Relaxed surfaces of LaC9 (P-62m)

Miller indices refer to the conventional cell with roughly a = 7.4 Å, c = 9.3 Å. A slab's termination, or an adsorbate's site, needn't be the most stable one. Unless it was free, the lattice is the bulk crystal's, which may come from another functional.

A (10-10) slab (72 C and 8 La atoms), relaxed in r2SCAN+rVV10 with the first 28 atoms held:
80
Lattice="7.4434 0 0 0 9.3635 0 0 0 27.7973" pbc="T T F"
La 2.464 4.682 11.442
C 1.241 2.221 12.125
C 3.72 2.222 12.136
C 6.206 2.221 12.13
C 1.241 7.142 12.125
C 3.72 7.141 12.136
C 6.206 7.142 12.13
C 2.484 2.221 12.843
C 4.962 2.221 12.848
C 7.442 2.222 12.837
C 2.484 7.142 12.843
C 4.962 7.142 12.848
C 7.442 7.141 12.837
La 6.186 4.682 13.531
C 2.489 2.222 14.275
C 4.957 2.222 14.272
C 0 2.302 14.266
C 0 7.062 14.266
C 2.489 7.141 14.275
C 4.957 7.141 14.272
C 3.719 2.221 14.992
C 1.25 2.302 14.988
C 6.193 2.302 14.988
C 1.25 7.062 14.988
C 3.719 7.142 14.992
C 6.193 7.062 14.988
La 0 0 15.71
La 2.516 4.682 15.71
La 2.475 0 7.013
La 7.403 4.682 7.002
C 3.719 2.092 7.837
C 1.239 2.352 7.811
C 6.203 2.599 7.847
C 6.203 6.765 7.847
C 1.239 7.012 7.811
C 3.719 7.272 7.837
C 2.483 2.29 8.544
C 4.961 2.34 8.526
C 4.961 7.024 8.526
C 2.483 7.074 8.544
C 7.437 2.396 8.554
C 7.437 6.968 8.554
C 2.482 2.281 9.995
C 4.963 2.313 9.981
C 7.438 2.311 9.998
C 2.482 7.082 9.995
C 4.963 7.051 9.981
C 7.438 7.052 9.998
C 1.236 2.24 10.702
C 3.726 2.243 10.701
C 6.201 2.3 10.7
C 1.236 7.123 10.702
C 3.726 7.121 10.701
C 6.201 7.064 10.7
C 3.724 2.332 16.43
C 1.244 2.362 16.435
C 6.193 2.453 16.423
C 6.193 6.91 16.423
C 1.244 7.001 16.435
C 3.724 7.032 16.43
C 2.492 2.419 17.149
C 4.952 2.531 17.12
C 7.437 2.507 17.131
C 4.952 6.833 17.12
C 2.492 6.945 17.149
C 7.437 6.857 17.131
C 2.483 2.837 18.542
C 7.439 2.791 18.545
C 4.956 2.865 18.531
C 2.483 6.527 18.542
C 4.956 6.499 18.531
C 7.439 6.573 18.545
C 1.229 3.007 19.212
C 6.206 3 19.21
C 3.72 3.129 19.222
C 3.72 6.234 19.222
C 1.229 6.356 19.212
C 6.206 6.363 19.21
La 2.079 4.682 20.648
La 5.373 4.682 20.639

A (11-23) slab (180 C and 20 La atoms), relaxed in r2SCAN+rVV10 with the first 77 atoms held:
200
Lattice="12.8923 0 0 6.4462 14.5717 0 0 0 27.384" pbc="T T F"
C 11.449 4.538 11.531
C 14.336 4.538 11.531
C 2.873 4.59 11.59
C 5.728 4.592 11.591
C 7.164 4.592 11.591
C 10.02 4.59 11.59
C 10.026 11.244 11.809
C 11.458 11.241 11.813
C 14.327 11.241 11.813
C 15.759 11.244 11.809
C 5.724 11.305 11.863
C 7.168 11.305 11.863
C 12.171 3.58 12.334
C 13.614 3.58 12.334
C 3.584 3.639 12.39
C 5.008 3.643 12.385
C 7.884 3.643 12.385
C 9.308 3.639 12.39
C 9.319 10.298 12.605
C 12.175 10.298 12.603
C 13.61 10.298 12.603
C 16.466 10.298 12.605
C 5.003 10.347 12.666
C 7.89 10.347 12.666
C 5.724 2.644 13.119
C 7.168 2.644 13.119
C 1.435 2.682 13.191
C 2.867 2.686 13.189
C 10.026 2.686 13.189
C 11.458 2.682 13.191
La 12.892 6.017 13.294
C 10.031 9.345 13.402
C 15.754 9.345 13.402
C 11.455 9.35 13.399
C 14.33 9.35 13.399
C 5.724 9.389 13.47
C 7.168 9.389 13.47
La 8.625 12.841 13.682
La 12.892 12.801 13.715
La 17.16 12.841 13.682
C 5.003 1.686 13.922
C 7.89 1.686 13.922
C 3.574 1.738 13.982
C 9.319 1.738 13.982
C 12.175 1.74 13.982
C 13.61 1.74 13.982
C 5.011 8.39 14.205
C 7.881 8.39 14.205
C 9.313 8.393 14.201
C 16.472 8.393 14.201
C 12.171 8.454 14.254
C 13.614 8.454 14.254
C 5.724 0.728 14.726
C 7.168 0.728 14.726
C 1.438 0.791 14.777
C 2.862 0.787 14.781
C 10.031 0.787 14.781
C 11.455 0.791 14.777
C 5.728 7.446 14.994
C 7.164 7.446 14.994
C 10.02 7.446 14.996
C 15.765 7.446 14.996
C 11.449 7.496 15.058
C 14.336 7.496 15.058
C 7.168 14.364 15.51
C 18.617 14.364 15.51
C 10.026 14.406 15.58
C 11.458 14.402 15.582
C 14.327 14.402 15.582
C 15.759 14.406 15.58
La 6.446 3.165 15.686
C 3.584 6.494 15.793
C 5.008 6.499 15.791
C 7.884 6.499 15.791
C 9.308 6.494 15.793
C 12.171 6.538 15.861
C 13.614 6.538 15.861
C 5.806 8.233 8.34
C 7.086 8.233 8.34
C 5.747 1.79 8.695
C 7.145 1.79 8.695
C 0.72 0.602 8.816
C 3.575 0.585 8.802
C 5.013 0.575 8.79
C 7.879 0.575 8.79
C 9.318 0.585 8.802
C 12.173 0.602 8.816
C 1.454 1.82 8.757
C 2.853 1.812 8.752
C 10.039 1.812 8.752
C 11.438 1.82 8.757
La 6.446 4.069 8.844
C 10.065 8.703 8.839
C 15.719 8.703 8.839
La 12.892 10.696 8.809
La 2.177 4.116 8.886
La 10.715 4.116 8.886
C 11.425 8.743 8.932
C 14.36 8.743 8.932
C 4.957 7.404 9.136
C 7.935 7.404 9.136
C 3.556 7.578 9.334
C 9.336 7.578 9.334
C 12.177 14.049 9.374
C 13.608 14.049 9.374
C 7.879 14.06 9.388
C 9.305 14.051 9.379
C 16.48 14.051 9.379
C 17.906 14.06 9.388
C 12.173 7.642 9.478
C 13.611 7.642 9.478
C 5.723 6.482 9.975
C 7.17 6.482 9.975
C 10.032 6.608 10.133
C 15.753 6.608 10.133
C 10.025 13.077 10.142
C 15.759 13.077 10.142
C 11.456 6.618 10.152
C 14.329 6.618 10.152
C 7.159 13.093 10.154
C 11.449 13.084 10.15
C 14.335 13.084 10.15
C 18.626 13.093 10.154
C 12.173 5.531 10.773
C 13.612 5.531 10.773
C 3.583 5.576 10.839
C 5.011 5.563 10.822
C 7.881 5.563 10.822
C 9.31 5.576 10.839
La 6.446 8.999 10.794
C 7.886 12.179 10.983
C 9.308 12.167 10.98
C 12.171 12.186 11.01
C 13.614 12.186 11.01
C 16.477 12.167 10.98
C 17.899 12.179 10.983
La 4.273 1.198 11.252
La 8.62 1.198 11.252
La 12.892 1.171 11.279
La 10.729 9.902 16.116
La 15.055 9.902 16.116
La 6.446 9.822 16.156
C 7.887 13.452 16.355
C 9.317 13.487 16.401
C 12.177 13.493 16.411
C 13.607 13.493 16.411
C 16.468 13.487 16.401
C 17.897 13.452 16.355
C 2.857 5.485 16.518
C 10.036 5.485 16.518
C 11.457 5.46 16.485
C 14.327 5.46 16.485
C 5.721 5.605 16.661
C 7.171 5.605 16.661
C 12.179 4.397 17.116
C 13.606 4.397 17.116
C 5.728 12.469 17.116
C 7.165 12.469 17.116
C 3.568 4.465 17.225
C 9.325 4.465 17.225
C 10.036 12.567 17.231
C 11.458 12.574 17.238
C 14.327 12.574 17.238
C 15.749 12.567 17.231
C 4.984 4.584 17.395
C 7.908 4.584 17.395
C 11.477 3.343 17.765
C 14.308 3.343 17.765
C 2.817 3.402 17.85
C 10.075 3.402 17.85
C 7.886 11.566 17.965
C 9.313 11.596 17.998
C 12.179 11.6 17.999
C 13.605 11.6 17.999
C 16.471 11.596 17.998
C 17.899 11.566 17.965
C 12.203 2.219 18.248
C 13.581 2.219 18.248
C 5.737 3.645 18.225
C 7.155 3.645 18.225
La 12.892 6.984 18.43
C 3.68 2.497 18.489
C 9.213 2.497 18.489
La 4.289 6.979 18.519
La 8.604 6.979 18.519
La 12.892 0.011 18.619
C 4.925 2.547 18.601
C 7.967 2.547 18.601
C 9.304 9.271 18.649
C 12.193 9.27 18.647
C 13.592 9.27 18.647
C 16.481 9.271 18.649
C 5.725 10.477 18.583
C 7.167 10.477 18.583
C 10.029 10.495 18.583
C 11.467 10.494 18.576
C 14.318 10.494 18.576
C 15.756 10.495 18.583
C 4.989 9.265 18.668
C 7.904 9.265 18.668

A (21-31) slab (180 C and 20 La atoms), relaxed in r2SCAN+rVV10 with the first 73 atoms held:
200
Lattice="11.9616 0 0 0.3819 15.9293 0 0 0 27.3681" pbc="T T F"
C 3.99 3.471 11.654
C 8.302 5.448 11.749
C 12.15 8.83 11.68
C 8.226 14.091 11.672
C 0.264 0.178 11.775
C 4.436 10.76 11.761
C 9.067 4.276 12.014
C 5.209 9.582 12.018
C 1.354 14.887 12.015
La 5.58 13.339 12.143
C 5.589 1.167 12.208
C 1.727 6.481 12.203
C 9.834 11.783 12.207
C 2.434 5.261 12.446
C 6.815 7.278 12.549
C 10.603 10.611 12.461
C 2.893 12.539 12.536
C 6.74 15.919 12.474
C 10.669 1.968 12.567
C 11.447 0.781 12.831
C 7.593 6.091 12.813
C 3.666 11.358 12.798
La 7.896 9.83 12.874
C 3.99 2.887 12.974
C 12.152 8.247 12.987
C 8.287 13.559 12.999
C 4.823 1.757 13.254
C 9.067 3.695 13.327
La 5.014 5.384 13.289
C 0.957 7.076 13.253
C 5.206 9.01 13.322
C 9.061 12.382 13.257
C 1.35 14.311 13.325
C 9.838 2.519 13.594
C 6.037 7.881 13.605
C 2.121 13.14 13.581
La 10.244 6.247 13.671
C 10.542 9.987 13.748
C 2.434 4.677 13.766
C 6.745 15.339 13.775
C 3.212 3.49 14.03
C 11.32 8.8 14.012
C 7.519 14.158 14.038
C 11.384 0.159 14.118
C 7.593 5.506 14.133
C 3.67 10.776 14.107
C 8.302 4.286 14.373
C 4.435 9.604 14.372
C 0.577 14.91 14.376
La 0.566 2.738 14.501
C 4.821 1.182 14.565
C 0.957 6.495 14.566
C 9.056 11.809 14.561
C 5.589 0.01 14.819
C 1.727 5.318 14.832
C 9.764 10.589 14.804
C 9.84 1.938 14.894
C 6.037 7.296 14.925
C 2.184 12.606 14.907
C 10.614 0.757 15.156
C 6.815 6.109 15.189
C 2.962 11.419 15.171
La 3.264 15.158 15.232
C 11.32 8.215 15.332
C 7.521 13.575 15.345
C 3.273 2.958 15.357
C 4.047 1.781 15.615
C 0.191 7.085 15.611
La 0.382 10.712 15.647
C 8.287 12.405 15.611
C 8.298 3.71 15.683
C 4.435 9.023 15.685
C 0.574 14.339 15.68
La 7.753 10.987 7.076
La 1.518 4.939 7.643
La 11.223 8.904 7.572
La 5.455 15.326 7.661
C 4.919 12.798 7.983
C 5.571 11.567 8.22
C 5.009 2.402 8.277
C 1.88 8.343 8.344
La 2.9 10.703 8.35
C 8.894 12.728 8.254
C 1.204 2.503 8.437
C 9.207 7.948 8.395
C 5.961 1.545 8.511
C 2.419 7.058 8.529
C 9.807 11.699 8.504
C 1.683 1.302 8.558
C 10.098 6.932 8.714
C 7.203 9.32 8.835
C 3.378 14.604 8.816
C 7.805 14.939 8.914
C 3.598 4.41 8.957
C 4.015 13.341 9.002
C 11.501 4.283 9.074
C 8.017 8.202 9.141
C 0.085 3.007 9.231
C 4.436 3.309 9.222
C 0.494 10.229 9.203
C 8.564 13.754 9.215
C 1.265 0.307 9.483
C 1.187 8.981 9.463
C 5.427 10.897 9.48
C 9.725 5.953 9.718
C 6.212 9.703 9.749
C 2.327 14.989 9.694
C 6.255 1.044 9.812
C 2.446 6.455 9.828
C 10.408 11.594 9.807
C 10.439 4.696 9.924
C 7.335 15.726 10.023
C 3.114 5.166 10.053
C 11.456 10.642 10.14
C 3.76 12.583 10.222
C 11.695 2.133 10.324
C 7.804 7.412 10.309
C 0.356 0.839 10.492
C 4.525 11.384 10.481
La 9.624 0.047 10.639
C 4.741 2.871 10.586
C 8.608 6.25 10.567
C 8.893 13.401 10.584
C 1.04 8.284 10.696
C 5.553 1.716 10.876
C 1.757 7.077 10.918
C 9.744 12.278 10.869
C 6.032 9.012 10.985
C 2.136 14.305 10.964
C 10.075 3.871 11.06
C 6.823 7.856 11.245
C 2.903 13.127 11.233
C 10.795 2.654 11.304
La 2.939 0.865 11.441
C 3.163 4.629 11.38
C 11.4 10.028 11.427
C 7.455 15.274 11.403
C 9.054 2.53 15.928
La 5.602 11.643 15.87
C 5.245 7.879 15.957
C 1.41 13.219 15.974
C 1.666 4.697 16.115
C 9.617 9.878 16.056
C 5.964 15.357 16.127
C 10.317 8.644 16.295
C 2.442 3.524 16.372
C 6.722 14.156 16.396
C 10.687 0.236 16.485
C 6.757 5.487 16.458
C 3.006 10.874 16.505
C 7.481 4.284 16.703
C 11.838 6.289 16.798
C 3.771 9.672 16.776
C 11.93 15.052 16.773
C 3.978 1.179 16.904
C 8.146 11.711 16.869
C 0.672 5.121 17.041
C 8.731 10.415 17.031
C 4.744 -0.001 17.172
C 9.022 1.944 17.23
C 5.342 7.375 17.292
C 1.609 12.817 17.361
C 6.031 6.112 17.51
C 10.007 7.845 17.46
C 9.989 0.902 17.553
C 2.225 2.794 17.577
C 2.33 11.568 17.581
C 10.728 6.587 17.665
C 6.581 13.506 17.691
C 3.016 1.613 17.851
C 7.269 12.261 17.889
C 7.425 3.672 17.99
C 4.135 9.284 18.14
C 0.358 14.751 18.131
C 8.091 2.409 18.215
C 0.428 4.3 18.187
C 8.439 9.565 18.159
La 7.298 0.017 18.331
C 8.994 8.295 18.339
C 4.94 8.158 18.402
C 1.238 13.653 18.445
C 4.935 15.217 18.419
C 1.212 3.16 18.468
C 10.37 5.629 18.695
C 5.706 14.034 18.714
C 6.213 5.606 18.817
C 10.539 0.758 18.886
C 2.686 11.094 18.874
C 6.95 11.317 18.896
C 2.766 0.869 19.039
C 11.229 4.574 18.965
C 7.415 10.126 19.028
C 6.97 4.496 19.097
C 3.691 10.276 19.083
C 11.903 15.72 19.11
C 3.887 15.662 19.329
La 7.045 7.624 19.76
La 3.548 13.206 19.791
La 9.249 3.699 19.982
La 0.666 1.561 20.275
